Relaxed crystal structures

YIr2Si2 (P4/nmm), relaxed in PBE:
{"group": "P4/nmm", "origin": 2, "cell": {"a": 4.13, "c": 9.859}, "sites": [["Y", "2c", 0.25, 0.25, 0.2542], ["Ir", "2a", 0.75, 0.25, 0], ["Ir", "2c", 0.25, 0.25, 0.6284], ["Si", "2b", 0.75, 0.25, 0.5], ["Si", "2c", 0.25, 0.25, 0.8691]]}
